Relaxed surfaces of MoWO6 (P21/c)

Miller indices refer to the conventional cell with roughly a = 5.3 Å, b = 13.8 Å, c = 5.3 Å, beta = 91.7°. A slab's termination, or an adsorbate's site, needn't be the most stable one. Unless it was free, the lattice is the bulk crystal's, which may come from another functional.

A (010) slab (4 Mo, 24 O and 4 W atoms), relaxed in r2SCAN+rVV10:
32
Lattice="5.3274 0 0 -0.159 5.3258 0 0 0 27.9347" pbc="T T F"
O 3.228 0.715 7.362
O 0.487 3.431 7.361
W 3.156 0.814 9.043
Mo 0.412 3.476 9.018
O 1.88 2.05 9.279
O 4.482 4.703 9.299
O 4.602 1.994 9.537
O 1.866 4.655 9.576
O 3.301 0.67 11.419
O 0.567 3.332 11.46
O 0.684 0.621 11.69
O 3.289 3.279 11.715
Mo 4.759 1.847 11.972
W 2.014 4.51 11.953
O 4.681 1.891 13.632
O 1.939 4.616 13.636
O 2.018 1.953 14.298
O 4.601 4.554 14.302
W 2.093 1.847 15.982
Mo 4.68 4.51 15.962
O 3.368 0.616 16.22
O 0.604 3.284 16.245
O 0.646 0.669 16.474
O 3.222 3.333 16.515
O 1.946 1.992 18.358
O 4.523 4.657 18.397
O 4.561 2.04 18.635
O 1.801 4.713 18.656
Mo 0.491 0.813 18.916
W 3.077 3.477 18.891
O 0.567 0.768 20.573
O 3.149 3.378 20.573

A (010) slab (8 Mo, 48 O and 8 W atoms), relaxed in r2SCAN+rVV10 with the first 36 atoms held:
64
Lattice="5.3274 0 0 -0.159 5.3258 0 0 0 41.7776" pbc="T T F"
O 4.676 1.891 13.639
O 1.934 4.624 13.643
O 2.014 1.961 14.291
O 4.597 4.554 14.295
W 2.091 1.85 15.976
Mo 4.676 4.513 15.956
O 3.37 0.617 16.209
O 0.602 3.283 16.237
O 0.649 0.666 16.473
O 3.222 3.334 16.517
O 1.947 1.992 18.34
O 4.519 4.66 18.383
O 4.567 2.043 18.619
O 1.798 4.708 18.647
Mo 0.492 0.813 18.901
W 3.078 3.476 18.88
O 0.571 0.772 20.561
O 3.155 3.364 20.565
O 3.234 0.702 21.213
O 0.492 3.435 21.217
W 3.157 0.813 22.897
Mo 0.412 3.476 22.877
O 1.877 2.046 23.13
O 4.487 4.706 23.158
O 4.599 1.997 23.394
O 1.867 4.655 23.438
O 3.301 0.671 25.261
O 0.569 3.329 25.305
O 0.681 0.62 25.541
O 3.291 3.28 25.569
Mo 4.756 1.85 25.822
W 2.011 4.513 25.802
O 4.676 1.891 27.482
O 1.934 4.624 27.486
O 2.014 1.961 28.134
O 4.597 4.554 28.138
O 3.222 0.716 7.368
O 0.479 3.442 7.367
W 3.15 0.82 9.049
Mo 0.405 3.483 9.025
O 1.875 2.058 9.281
O 4.476 4.709 9.309
O 4.597 1.999 9.542
O 1.859 4.662 9.584
O 3.294 0.678 11.425
O 0.562 3.337 11.468
O 0.677 0.626 11.694
O 3.284 3.286 11.723
Mo 4.753 1.852 11.979
W 2.008 4.516 11.959
W 2.087 1.853 29.818
Mo 4.674 4.515 29.799
O 3.363 0.623 30.055
O 0.598 3.289 30.084
O 0.641 0.674 30.309
O 3.214 3.341 30.353
O 1.939 1.999 32.193
O 4.518 4.662 32.235
O 4.555 2.046 32.469
O 1.796 4.721 32.497
W 3.071 3.482 32.729
Mo 0.485 0.82 32.753
O 0.559 0.779 34.41
O 3.142 3.379 34.41
